Relaxed structures from a DFT study of interstitial Na at the C core of the basal 90° Shockley partial in SiC (P63mc)

They can include metastable forms and reference structures, such as a clean host or a free molecule. Learned potentials proposed many of the starting structures, and made any amorphous part.

The defect in the dipole's cell (C448NaSi448, charge -3), relaxed in r2SCAN:
897
Lattice="19.5527 -20.1928 -1.5565 17.7566 20.1928 1.5522 0 0 12.3107" pbc="T T T"
Si 8.957 -2.404 -0.144
C 17.562 -17.964 -0.016
Si 19.355 -17.342 -0.011
C 19.446 -15.447 -0.011
Si 15.937 -14.794 -0.011
Si 21.237 -14.827 -0.01
C 15.971 -12.902 -0.012
C 21.282 -12.92 -0.011
Si 14.208 -12.272 -0.012
Si 19.512 -12.289 -0.011
Si 24.851 -12.316 -0.014
C 14.206 -10.399 -0.012
C 19.52 -10.395 -0.012
C 24.864 -10.401 -0.011
Si 12.43 -9.786 -0.013
Si 17.742 -9.764 -0.012
Si 23.083 -9.758 -0.011
Si 28.43 -9.766 -0.012
C 12.414 -7.916 -0.018
C 17.723 -7.873 -0.013
C 23.077 -7.847 -0.01
C 28.439 -7.836 -0.007
Si 8.882 -7.343 -0.023
Si 14.172 -7.277 -0.013
Si 19.492 -7.241 -0.012
Si 24.858 -7.201 -0.008
Si 30.23 -7.209 -0.016
C 8.885 -5.498 -0.042
C 14.136 -5.403 -0.013
C 19.444 -5.352 -0.013
C 24.831 -5.289 -0.004
C 30.254 -5.294 -0.02
Si 10.644 -4.882 -0.01
Si 5.396 -4.803 -0.015
Si 15.879 -4.746 -0.011
Si 21.208 -4.707 -0.013
Si 32.073 -4.691 -0.012
Si 26.619 -4.621 0.029
C 10.654 -3.056 -0.001
C 5.456 -2.935 -0.014
C 15.79 -2.856 -0.009
C 21.103 -2.812 -0.017
C 32.149 -2.787 -0.017
Si 13.999 -2.25 -0.006
Si 3.755 -2.232 -0.001
Si 19.287 -2.198 -0.016
Si 24.651 -2.116 0.01
Si 30.365 -2.108 -0.029
C 13.822 -0.361 -0.001
C 3.909 -0.338 0.008
C 19.1 -0.312 -0.021
C 35.973 -0.305 -0.012
Si 12.002 0.222 0.049
C 26.566 -2.689 0.088
Si 5.758 0.251 0.071
Si 27.171 0.538 0.368
Si 9.32 0.107 1.24
C 8.062 -2.997 1.413
Si 25.087 0.533 1.402
C 20.21 -17.98 1.53
Si 22.023 -17.369 1.534
C 22.11 -15.466 1.531
C 16.8 -15.43 1.526
Si 23.914 -14.858 1.53
Si 18.579 -14.81 1.526
C 13.327 -12.88 1.528
C 18.623 -12.911 1.527
C 23.951 -12.941 1.528
Si 16.857 -12.28 1.526
Si 22.177 -12.299 1.528
C 11.55 -10.407 1.529
C 16.86 -10.396 1.526
C 22.19 -10.395 1.528
C 27.538 -10.413 1.527
Si 9.773 -9.801 1.528
Si 15.085 -9.773 1.527
Si 20.408 -9.762 1.528
Si 25.759 -9.759 1.528
C 9.765 -7.94 1.52
C 15.066 -7.892 1.525
C 20.393 -7.862 1.528
C 25.761 -7.835 1.53
Si 11.532 -7.321 1.529
Si 16.827 -7.256 1.526
Si 22.169 -7.227 1.528
Si 27.547 -7.192 1.535
C 6.251 -5.452 1.52
C 11.517 -5.47 1.531
C 16.784 -5.374 1.525
C 22.124 -5.332 1.529
C 27.554 -5.272 1.546
Si 8.023 -4.849 1.48
Si 13.247 -4.785 1.529
Si 18.537 -4.728 1.526
Si 23.896 -4.677 1.532
Si 29.38 -4.659 1.532
C 2.857 -2.871 1.535
C 13.191 -2.899 1.536
C 18.44 -2.836 1.524
C 23.785 -2.783 1.533
C 29.446 -2.762 1.532
Si 6.352 -2.292 1.513
Si 11.41 -2.308 1.538
Si 16.642 -2.218 1.525
Si 21.952 -2.175 1.529
Si 33.102 -2.173 1.526
C 1.283 -0.316 1.54
C 16.484 -0.33 1.514
C 21.711 -0.293 1.526
C 33.34 -0.284 1.499
Si 3.087 0.299 1.545
Si 14.692 0.288 1.51
Si 19.916 0.328 1.532
Si 35.137 0.337 1.52
Si 29.92 0.398 1.525
C 8.968 2.056 1.467
C 3.322 2.195 1.544
C 14.425 2.183 1.529
C 19.738 2.222 1.536
C 24.913 2.386 1.549
Si 10.783 2.747 1.514
Si 5.156 2.793 1.542
Si 16.182 2.827 1.533
Si 21.478 2.866 1.537
Si 31.851 2.895 1.54
C 5.236 4.701 1.541
C 10.691 4.655 1.537
C 16.085 4.72 1.539
C 21.405 4.752 1.544
C 31.919 4.782 1.543
Si 7.049 5.296 1.526
Si 12.476 5.313 1.541
Si 17.851 5.359 1.54
Si 28.429 5.459 1.547
C 7.075 7.225 1.536
C 12.446 7.226 1.543
C 17.805 7.254 1.542
C 23.123 7.285 1.548
C 28.429 7.325 1.544
Si 10.653 7.848 1.541
Si 16.019 7.873 1.542
Si 21.346 7.891 1.545
C 10.656 9.768 1.545
C 16.007 9.766 1.544
C 21.329 9.766 1.545
C 26.644 9.777 1.543
Si 14.228 10.401 1.544
Si 19.558 10.399 1.544
Si 24.869 10.388 1.544
C 14.246 12.307 1.547
C 19.566 12.286 1.545
C 24.864 12.252 1.541
Si 16.034 12.93 1.546
Si 21.343 12.903 1.544
C 16.083 14.821 1.548
C 21.374 14.778 1.544
Si 17.878 15.451 1.548
Si 16.233 17.995 1.549
Si 27.656 -2.092 1.605
C 6.443 -0.478 1.557
C 11.236 -0.413 1.576
C 30.077 2.29 1.556
Si 26.664 2.993 1.6
C 26.667 4.848 1.573
Si 23.154 5.406 1.551
Si 26.654 7.919 1.55
C 17.976 17.344 1.551
C 28.15 -0.24 1.736
C 8.576 -0.601 2.797
C 8.879 -5.473 3.037
Si 8.847 -2.378 2.992
Si 24.69 -2.12 3.042
C 13.956 -0.382 3.045
C 30.807 -0.252 3.014
C 24.419 -0.237 2.999
Si 5.707 0.229 3.048
Si 22.567 0.36 3.047
Si 32.548 0.363 3.049
Si 7.907 2.696 3.025
C 7.951 4.634 3.046
C 17.558 -17.963 3.063
Si 19.351 -17.342 3.065
C 19.444 -15.446 3.066
Si 15.946 -14.782 3.065
Si 21.235 -14.825 3.067
C 15.977 -12.895 3.067
C 21.281 -12.919 3.066
Si 14.21 -12.274 3.068
Si 19.511 -12.288 3.066
Si 24.853 -12.318 3.064
C 14.207 -10.401 3.067
C 19.52 -10.394 3.067
C 24.865 -10.401 3.067
Si 12.432 -9.788 3.068
Si 17.741 -9.765 3.067
Si 23.084 -9.759 3.067
Si 28.43 -9.765 3.068
C 12.419 -7.922 3.066
C 17.722 -7.873 3.067
C 23.077 -7.847 3.067
C 28.439 -7.836 3.075
Si 8.882 -7.326 3.054
Si 14.175 -7.279 3.064
Si 19.49 -7.242 3.067
Si 24.858 -7.202 3.069
Si 30.231 -7.21 3.076
C 14.145 -5.409 3.062
C 19.442 -5.353 3.068
C 24.833 -5.292 3.068
C 30.257 -5.294 3.083
Si 5.402 -4.802 3.064
Si 10.632 -4.829 3.06
Si 15.888 -4.752 3.066
Si 21.206 -4.709 3.068
Si 32.079 -4.7 3.073
Si 26.622 -4.623 3.075
C 10.607 -2.973 3.059
C 5.47 -2.935 3.06
C 15.818 -2.866 3.065
C 21.096 -2.817 3.067
C 32.169 -2.806 3.077
C 26.573 -2.692 3.078
Si 14.036 -2.269 3.075
Si 3.762 -2.236 3.07
Si 19.281 -2.201 3.069
Si 30.403 -2.112 3.069
C 3.891 -0.343 3.084
C 19.077 -0.316 3.066
C 35.968 -0.302 3.073
Si 12.196 0.151 3.093
Si 0.471 0.321 3.091
Si 17.281 0.309 3.073
C 6.036 2.133 3.063
C 11.759 2.153 3.081
C 17.089 2.205 3.075
C 22.361 2.247 3.078
C 32.699 2.256 3.074
C 27.522 2.377 3.146
Si 13.504 2.804 3.08
Si 18.838 2.844 3.075
Si 24.076 2.931 3.099
Si 34.475 2.873 3.075
Si 29.273 2.998 3.09
C 13.405 4.702 3.08
C 18.752 4.733 3.079
C 24.036 4.803 3.1
C 29.3 4.852 3.082
Si 9.754 5.272 3.069
Si 15.176 5.345 3.081
Si 20.509 5.376 3.082
Si 25.788 5.446 3.107
Si 31.071 5.438 3.081
C 9.758 7.205 3.08
C 15.132 7.247 3.082
C 20.468 7.264 3.083
C 25.773 7.313 3.093
Si 7.974 7.855 3.077
Si 13.338 7.861 3.082
Si 18.688 7.881 3.082
Si 23.998 7.908 3.087
Si 29.313 7.923 3.083
C 13.332 9.767 3.084
C 18.672 9.766 3.083
C 23.984 9.772 3.083
Si 11.551 10.415 3.083
Si 16.898 10.401 3.083
Si 22.213 10.396 3.083
C 11.565 12.339 3.086
C 16.913 12.297 3.085
C 22.214 12.273 3.082
Si 13.361 12.949 3.084
Si 18.695 12.921 3.084
Si 23.99 12.88 3.078
C 13.402 14.847 3.085
C 18.739 14.807 3.086
Si 20.527 15.433 3.084
Si 15.211 15.466 3.086
C 15.309 17.362 3.087
Si 18.884 17.982 3.09
Si 27.875 0.565 3.44
Na 10.047 0.808 3.411
C 8.03 -3.015 4.544
Si 8.146 0.1 4.53
Si 29.959 0.54 4.47
C 20.209 -17.977 4.604
Si 22.021 -17.362 4.608
C 22.109 -15.463 4.604
C 16.798 -15.432 4.604
Si 23.913 -14.857 4.602
Si 18.578 -14.808 4.606
C 13.324 -12.887 4.607
C 18.622 -12.91 4.605
C 23.951 -12.94 4.602
Si 16.857 -12.279 4.606
Si 22.177 -12.298 4.604
C 11.55 -10.407 4.606
C 16.86 -10.395 4.606
C 22.19 -10.394 4.605
C 27.537 -10.412 4.604
Si 9.774 -9.799 4.603
Si 15.084 -9.77 4.606
Si 20.409 -9.761 4.606
Si 25.758 -9.757 4.605
C 9.766 -7.939 4.592
C 15.064 -7.889 4.606
C 20.394 -7.86 4.606
C 25.76 -7.833 4.608
Si 11.529 -7.307 4.6
Si 16.825 -7.255 4.607
Si 22.171 -7.224 4.606
Si 27.543 -7.183 4.613
C 6.245 -5.46 4.601
C 11.514 -5.451 4.596
C 16.781 -5.373 4.609
C 22.13 -5.326 4.607
C 27.533 -5.25 4.624
Si 8.013 -4.855 4.579
Si 13.257 -4.787 4.603
Si 18.534 -4.727 4.608
Si 23.907 -4.67 4.606
Si 29.335 -4.611 4.609
C 2.87 -2.866 4.619
C 13.212 -2.93 4.602
C 18.434 -2.835 4.61
C 23.818 -2.767 4.597
C 29.331 -2.637 4.604
Si 6.339 -2.305 4.598
Si 11.437 -2.278 4.593
Si 16.634 -2.219 4.615
Si 21.962 -2.173 4.6
Si 33.112 -2.173 4.607
C 11.472 -0.494 4.581
C 6.391 -0.422 4.623
C 1.32 -0.318 4.637
C 16.461 -0.332 4.622
C 21.71 -0.293 4.577
C 33.339 -0.283 4.605
Si 14.654 0.278 4.64
Si 19.911 0.327 4.598
Si 35.136 0.34 4.616
Si 25.123 0.389 4.599
C 8.74 2.097 4.59
C 3.345 2.187 4.634
C 14.424 2.179 4.622
C 19.732 2.221 4.613
C 24.959 2.286 4.631
C 30.135 2.39 4.618
Si 5.189 2.762 4.634
Si 16.179 2.822 4.619
Si 21.471 2.866 4.615
Si 31.885 2.938 4.616
C 5.249 4.681 4.624
C 10.67 4.657 4.622
C 16.086 4.717 4.619
C 21.401 4.753 4.62
C 26.666 4.836 4.649
C 31.936 4.811 4.618
Si 7.059 5.282 4.607
Si 12.474 5.309 4.619
Si 17.851 5.358 4.619
Si 23.147 5.419 4.627
Si 28.429 5.45 4.631
C 7.078 7.218 4.614
C 12.443 7.224 4.62
C 17.806 7.254 4.621
C 23.119 7.292 4.625
C 28.429 7.319 4.624
Si 10.652 7.85 4.619
Si 16.02 7.873 4.621
Si 21.344 7.894 4.622
Si 26.655 7.919 4.628
C 10.657 9.77 4.622
C 16.008 9.767 4.622
C 21.328 9.769 4.621
C 26.644 9.778 4.62
Si 14.229 10.404 4.622
Si 19.557 10.4 4.622
Si 24.87 10.392 4.62
C 14.246 12.31 4.624
C 19.566 12.287 4.622
C 24.866 12.259 4.617
Si 16.035 12.931 4.624
Si 21.344 12.905 4.621
C 16.084 14.823 4.625
C 21.378 14.781 4.621
Si 17.88 15.453 4.626
C 17.98 17.348 4.631
Si 16.234 17.996 4.628
Si 27.383 -2.066 4.671
Si 3.148 0.292 4.656
Si 10.755 2.763 4.663
Si 26.67 2.975 4.672
C 26.895 -0.234 4.797
C 8.835 -0.569 5.974
C 17.56 -17.963 6.137
Si 19.352 -17.339 6.142
C 19.445 -15.445 6.142
Si 15.937 -14.793 6.144
Si 21.235 -14.824 6.142
C 15.971 -12.901 6.144
C 21.281 -12.918 6.143
Si 14.207 -12.271 6.144
Si 19.511 -12.287 6.143
Si 24.85 -12.313 6.141
C 14.205 -10.398 6.144
C 19.52 -10.394 6.144
C 24.864 -10.399 6.144
Si 12.429 -9.782 6.145
Si 17.742 -9.764 6.145
Si 23.083 -9.757 6.144
Si 28.43 -9.766 6.144
C 12.413 -7.912 6.143
C 17.723 -7.872 6.145
C 23.076 -7.846 6.145
C 28.439 -7.836 6.148
Si 8.885 -7.337 6.129
Si 14.171 -7.275 6.146
Si 19.491 -7.24 6.146
Si 24.858 -7.201 6.147
Si 30.23 -7.21 6.14
C 8.886 -5.495 6.112
C 19.443 -5.351 6.146
C 30.254 -5.294 6.135
Si 5.401 -4.808 6.143
Si 10.632 -4.825 6.129
Si 15.876 -4.743 6.147
Si 21.207 -4.707 6.145
Si 32.072 -4.691 6.144
C 10.615 -2.978 6.124
C 5.469 -2.929 6.15
C 21.1 -2.812 6.143
C 32.149 -2.787 6.137
Si 8.869 -2.344 6.066
Si 13.993 -2.241 6.147
Si 19.282 -2.198 6.148
Si 30.364 -2.108 6.125
C 24.242 -0.262 6.102
C 35.982 -0.305 6.146
C 30.625 -0.217 6.077
Si 11.971 0.213 6.133
Si 22.502 0.351 6.126
Si 32.479 0.374 6.123
C 22.353 2.247 6.149
Si 7.934 2.713 6.15
C 14.135 -5.404 6.15
C 24.831 -5.289 6.151
Si 26.619 -4.621 6.184
C 15.789 -2.855 6.153
C 26.566 -2.688 6.243
Si 3.77 -2.236 6.168
Si 24.651 -2.116 6.166
C 13.829 -0.355 6.189
C 4 -0.348 6.227
C 19.085 -0.312 6.151
Si 0.47 0.323 6.16
Si 17.272 0.309 6.166
C 6.078 2.126 6.198
C 11.708 2.14 6.168
C 17.086 2.205 6.161
C 32.686 2.257 6.152
C 27.515 2.356 6.224
Si 13.48 2.785 6.159
Si 18.837 2.841 6.157
Si 24.071 2.936 6.152
Si 34.468 2.868 6.153
Si 29.269 2.951 6.174
C 7.952 4.65 6.153
C 13.395 4.69 6.157
C 18.751 4.731 6.159
C 24.034 4.805 6.158
C 29.293 4.823 6.168
Si 9.753 5.286 6.165
Si 15.169 5.338 6.157
Si 20.509 5.374 6.16
Si 25.788 5.446 6.181
Si 31.063 5.425 6.159
C 9.758 7.214 6.16
C 15.129 7.242 6.158
C 20.468 7.263 6.161
C 25.773 7.313 6.169
Si 7.974 7.858 6.155
Si 13.338 7.86 6.16
Si 18.688 7.88 6.161
Si 23.998 7.908 6.164
Si 29.313 7.925 6.161
C 13.334 9.765 6.16
C 18.672 9.766 6.161
C 23.984 9.773 6.16
Si 11.553 10.411 6.162
Si 16.898 10.401 6.162
Si 22.212 10.395 6.16
C 11.57 12.328 6.164
C 16.913 12.297 6.162
C 22.212 12.271 6.16
Si 13.364 12.946 6.165
Si 18.695 12.922 6.162
Si 23.988 12.875 6.157
C 13.408 14.845 6.167
C 18.742 14.808 6.163
Si 20.531 15.436 6.163
Si 15.214 15.466 6.165
C 15.315 17.362 6.167
Si 18.895 17.982 6.172
Si 5.906 0.212 6.285
Si 27.171 0.539 6.522
Si 9.306 0.201 7.472
Si 8.016 -4.891 7.646
C 8.036 -3.076 7.599
Si 25.088 0.534 7.556
C 8.956 2.114 7.64
C 20.204 -17.977 7.681
Si 22.014 -17.36 7.684
C 22.106 -15.46 7.682
C 16.8 -15.429 7.681
Si 23.91 -14.851 7.68
Si 18.578 -14.809 7.68
C 13.327 -12.88 7.684
C 18.623 -12.91 7.682
C 23.95 -12.936 7.68
Si 16.857 -12.28 7.682
Si 22.176 -12.296 7.682
C 11.549 -10.407 7.684
C 16.859 -10.396 7.682
C 22.19 -10.393 7.683
C 27.538 -10.412 7.683
Si 9.774 -9.8 7.683
Si 15.084 -9.772 7.683
Si 20.408 -9.762 7.683
Si 25.758 -9.758 7.683
C 9.764 -7.939 7.675
C 15.065 -7.89 7.683
C 20.393 -7.862 7.684
C 25.761 -7.835 7.685
Si 11.524 -7.303 7.68
Si 16.825 -7.252 7.684
Si 22.169 -7.227 7.684
Si 27.547 -7.192 7.691
C 6.239 -5.47 7.682
C 11.499 -5.441 7.679
C 16.778 -5.369 7.685
C 22.124 -5.332 7.685
C 27.554 -5.272 7.701
Si 13.234 -4.768 7.68
Si 18.531 -4.724 7.685
Si 23.897 -4.677 7.688
Si 29.379 -4.658 7.688
C 2.861 -2.875 7.697
C 13.157 -2.883 7.686
C 18.427 -2.832 7.687
C 23.785 -2.783 7.69
C 29.446 -2.762 7.687
Si 6.356 -2.366 7.706
Si 11.367 -2.277 7.667
Si 16.62 -2.213 7.691
Si 21.951 -2.175 7.686
Si 33.101 -2.173 7.68
C 11.136 -0.399 7.716
C 1.302 -0.317 7.701
C 16.425 -0.327 7.712
C 21.711 -0.292 7.683
C 33.338 -0.284 7.651
Si 3.113 0.3 7.716
Si 14.591 0.282 7.729
Si 19.915 0.329 7.692
Si 35.133 0.339 7.671
Si 29.919 0.399 7.68
C 3.327 2.194 7.706
C 14.402 2.181 7.709
C 19.738 2.222 7.694
C 30.077 2.29 7.711
C 24.914 2.387 7.703
Si 10.745 2.747 7.694
Si 5.163 2.783 7.705
Si 16.166 2.82 7.699
Si 21.479 2.867 7.692
Si 31.85 2.895 7.695
C 5.239 4.695 7.698
C 10.689 4.662 7.697
C 16.078 4.714 7.698
C 21.405 4.752 7.699
C 26.668 4.848 7.728
C 31.919 4.782 7.698
Si 7.049 5.304 7.684
Si 12.47 5.311 7.697
Si 17.846 5.356 7.697
Si 23.154 5.407 7.706
Si 28.429 5.459 7.702
C 7.074 7.231 7.694
C 12.446 7.226 7.698
C 17.803 7.252 7.698
C 23.123 7.285 7.703
C 28.429 7.324 7.699
Si 10.653 7.85 7.7
Si 16.016 7.869 7.699
Si 21.346 7.89 7.7
Si 26.655 7.921 7.705
C 10.657 9.77 7.701
C 16.007 9.764 7.7
C 21.328 9.765 7.698
C 26.645 9.78 7.697
Si 14.228 10.401 7.701
Si 19.558 10.398 7.699
Si 24.869 10.39 7.698
C 14.246 12.307 7.703
C 19.566 12.286 7.7
C 24.865 12.254 7.694
Si 16.035 12.93 7.702
Si 21.343 12.903 7.699
C 16.084 14.821 7.703
C 21.377 14.779 7.7
Si 17.881 15.45 7.703
C 17.982 17.343 7.707
Si 16.238 17.995 7.705
Si 27.656 -2.092 7.76
Si 26.665 2.993 7.755
C 28.149 -0.24 7.891
C 6.689 -0.536 7.956
C 8.238 -0.535 8.767
Si 8.779 -2.359 9.108
C 17.556 -17.963 9.217
Si 19.347 -17.341 9.218
C 19.443 -15.445 9.221
Si 15.946 -14.783 9.221
Si 21.233 -14.822 9.221
C 15.977 -12.895 9.222
C 21.28 -12.917 9.221
Si 14.209 -12.274 9.224
Si 19.51 -12.287 9.222
Si 24.852 -12.317 9.219
C 14.205 -10.4 9.222
C 19.519 -10.394 9.222
C 24.865 -10.401 9.222
Si 12.431 -9.786 9.22
Si 17.741 -9.764 9.222
Si 23.083 -9.759 9.222
Si 28.43 -9.766 9.224
C 12.415 -7.917 9.214
C 17.722 -7.872 9.222
C 23.077 -7.847 9.223
C 28.439 -7.836 9.23
Si 8.882 -7.339 9.214
Si 14.171 -7.274 9.217
Si 19.49 -7.241 9.222
Si 24.859 -7.202 9.224
Si 30.23 -7.21 9.232
C 8.875 -5.492 9.201
C 14.132 -5.399 9.216
C 19.442 -5.352 9.223
C 24.834 -5.292 9.224
C 30.256 -5.294 9.239
Si 5.395 -4.819 9.229
Si 10.609 -4.817 9.208
Si 15.873 -4.741 9.221
Si 21.205 -4.708 9.223
Si 32.079 -4.7 9.228
Si 26.622 -4.624 9.231
C 5.461 -2.949 9.243
C 10.561 -2.929 9.215
C 15.775 -2.849 9.226
C 21.094 -2.816 9.223
C 32.168 -2.806 9.231
C 26.574 -2.692 9.233
Si 3.756 -2.248 9.237
Si 13.973 -2.242 9.228
Si 19.277 -2.198 9.224
Si 24.692 -2.12 9.197
Si 30.402 -2.112 9.224
C 19.073 -0.313 9.223
C 30.806 -0.252 9.168
C 35.958 -0.302 9.221
C 24.424 -0.236 9.153
Si 0.456 0.324 9.235
Si 17.273 0.312 9.231
Si 22.573 0.361 9.2
Si 32.546 0.363 9.203
C 6.043 2.131 9.234
C 17.089 2.207 9.232
C 22.364 2.248 9.232
C 32.698 2.256 9.228
Si 7.929 2.712 9.167
Si 13.458 2.777 9.244
Si 18.838 2.845 9.23
Si 34.473 2.873 9.229
Si 29.274 2.998 9.245
C 7.945 4.643 9.207
C 13.382 4.681 9.238
C 18.751 4.733 9.234
C 29.3 4.852 9.237
Si 9.753 5.271 9.231
Si 15.161 5.332 9.237
Si 20.509 5.376 9.237
Si 31.071 5.438 9.237
C 9.756 7.206 9.237
C 15.125 7.238 9.238
C 20.468 7.264 9.238
C 25.774 7.313 9.247
Si 7.974 7.857 9.235
Si 13.333 7.856 9.239
Si 18.687 7.88 9.237
Si 23.999 7.907 9.242
Si 29.313 7.923 9.239
C 13.331 9.764 9.24
C 18.672 9.765 9.238
C 23.984 9.771 9.237
Si 11.551 10.415 9.24
Si 16.898 10.399 9.239
Si 22.211 10.392 9.238
C 11.565 12.339 9.242
C 16.913 12.296 9.24
C 22.21 12.266 9.237
Si 13.361 12.949 9.24
Si 18.694 12.919 9.24
Si 23.984 12.867 9.234
C 13.402 14.847 9.24
C 18.74 14.805 9.242
Si 20.527 15.429 9.241
Si 15.211 15.465 9.241
C 15.308 17.362 9.24
Si 18.888 17.981 9.247
C 3.918 -0.35 9.257
C 13.714 -0.361 9.281
Si 5.72 0.231 9.312
Si 11.815 0.217 9.308
C 11.668 2.122 9.254
C 27.523 2.377 9.301
Si 24.078 2.932 9.254
C 24.037 4.803 9.255
Si 25.788 5.447 9.262
Si 27.875 0.565 9.596
Si 8.271 0.193 10.527
Si 29.959 0.539 10.625
Si 11.527 -7.314 10.748
C 11.506 -5.454 10.741
Si 8.01 -4.867 10.732
C 8.031 -3.013 10.694
C 21.718 -0.293 10.728
Si 19.923 0.329 10.745
C 8.775 2.068 10.705
C 20.204 -17.977 10.757
Si 22.015 -17.359 10.761
C 22.107 -15.46 10.758
C 16.798 -15.432 10.76
Si 23.909 -14.851 10.757
Si 18.579 -14.809 10.762
C 13.325 -12.888 10.763
C 18.622 -12.91 10.761
C 23.949 -12.936 10.757
Si 16.857 -12.279 10.762
Si 22.176 -12.297 10.76
C 11.551 -10.408 10.76
C 16.859 -10.395 10.761
C 22.19 -10.394 10.761
C 27.537 -10.414 10.76
Si 9.774 -9.804 10.76
Si 15.084 -9.77 10.76
Si 20.409 -9.761 10.761
Si 25.759 -9.758 10.761
C 9.766 -7.945 10.752
C 15.063 -7.887 10.758
C 20.395 -7.86 10.76
C 25.76 -7.834 10.764
Si 16.824 -7.253 10.759
Si 22.172 -7.224 10.761
Si 27.543 -7.183 10.769
C 6.245 -5.468 10.761
C 16.777 -5.369 10.759
C 22.131 -5.327 10.761
C 27.534 -5.25 10.78
Si 13.245 -4.789 10.757
Si 18.531 -4.725 10.761
Si 23.908 -4.67 10.76
Si 29.336 -4.611 10.764
C 2.853 -2.872 10.771
C 13.18 -2.91 10.763
C 18.425 -2.833 10.761
C 23.82 -2.768 10.752
C 29.332 -2.637 10.76
Si 11.4 -2.36 10.782
Si 6.342 -2.299 10.782
Si 16.622 -2.214 10.761
Si 21.965 -2.173 10.753
Si 33.111 -2.173 10.762
Si 27.383 -2.066 10.827
C 1.287 -0.317 10.772
C 16.435 -0.327 10.764
C 33.336 -0.283 10.759
Si 3.092 0.302 10.789
Si 14.616 0.286 10.772
Si 35.131 0.34 10.768
Si 25.125 0.389 10.754
C 3.33 2.196 10.778
C 14.416 2.183 10.77
C 19.738 2.222 10.765
C 24.96 2.287 10.786
C 30.135 2.39 10.774
Si 10.677 2.667 10.767
Si 5.173 2.788 10.782
Si 16.175 2.824 10.769
Si 21.475 2.868 10.768
Si 31.886 2.938 10.772
Si 26.671 2.975 10.828
C 10.652 4.613 10.775
C 5.24 4.696 10.773
C 16.082 4.716 10.773
C 21.403 4.754 10.774
C 26.666 4.836 10.804
C 31.937 4.81 10.773
Si 7.055 5.284 10.762
Si 12.451 5.287 10.774
Si 17.848 5.358 10.773
Si 23.149 5.419 10.781
Si 28.43 5.45 10.787
C 7.077 7.219 10.771
C 12.436 7.212 10.776
C 17.804 7.253 10.776
C 23.119 7.292 10.78
C 28.429 7.318 10.779
Si 10.65 7.847 10.775
Si 16.016 7.87 10.775
Si 21.344 7.893 10.778
Si 26.655 7.918 10.783
C 10.656 9.768 10.778
C 16.007 9.764 10.777
C 21.327 9.767 10.777
C 26.645 9.777 10.775
Si 14.228 10.402 10.777
Si 19.557 10.398 10.777
Si 24.869 10.387 10.776
C 14.245 12.309 10.779
C 19.564 12.284 10.778
C 24.864 12.252 10.773
Si 16.034 12.93 10.778
Si 21.341 12.899 10.777
C 16.082 14.822 10.78
C 21.373 14.773 10.779
Si 17.878 15.451 10.78
C 17.975 17.346 10.782
Si 16.229 17.996 10.78
C 6.507 -0.403 10.858
C 11.012 -0.531 10.98
C 26.896 -0.234 10.953
C 9.45 -0.579 11.713
C 30.626 -0.217 12.234
C 24.243 -0.263 12.257
Si 0.456 0.324 12.311
Si 17.296 0.313 12.291
Si 22.504 0.351 12.28
Si 32.481 0.374 12.28
C 6.047 2.15 12.329
C 11.707 2.121 12.292
C 17.095 2.207 12.304
C 22.353 2.247 12.304
C 32.687 2.256 12.309
Si 7.928 2.689 12.289
Si 13.481 2.79 12.302
Si 18.843 2.844 12.306
Si 24.071 2.936 12.308
Si 34.469 2.867 12.31
Si 29.269 2.95 12.329
C 7.95 4.63 12.304
C 13.391 4.688 12.311
C 18.754 4.733 12.312
C 24.034 4.805 12.314
C 29.293 4.823 12.323
Si 9.752 5.269 12.309
Si 15.167 5.338 12.311
Si 20.511 5.375 12.314
Si 25.788 5.446 12.336
Si 31.064 5.425 12.314
C 9.757 7.204 12.313
C 15.128 7.241 12.314
C 20.469 7.264 12.316
C 25.773 7.312 12.324
Si 7.975 7.855 12.311
Si 13.334 7.856 12.312
Si 18.688 7.88 12.315
Si 23.998 7.906 12.32
Si 29.314 7.923 12.316
C 13.333 9.762 12.315
C 18.672 9.766 12.316
C 23.984 9.77 12.316
Si 11.553 10.41 12.316
Si 16.898 10.4 12.316
Si 22.211 10.393 12.316
C 11.57 12.328 12.319
C 16.912 12.296 12.317
C 22.212 12.268 12.315
Si 13.363 12.946 12.32
Si 18.693 12.92 12.317
Si 23.988 12.868 12.313
C 13.407 14.844 12.322
C 18.737 14.806 12.319
Si 20.524 15.431 12.319
Si 15.213 15.466 12.32
C 15.313 17.362 12.321
Si 18.881 17.981 12.323
C 27.515 2.356 12.379
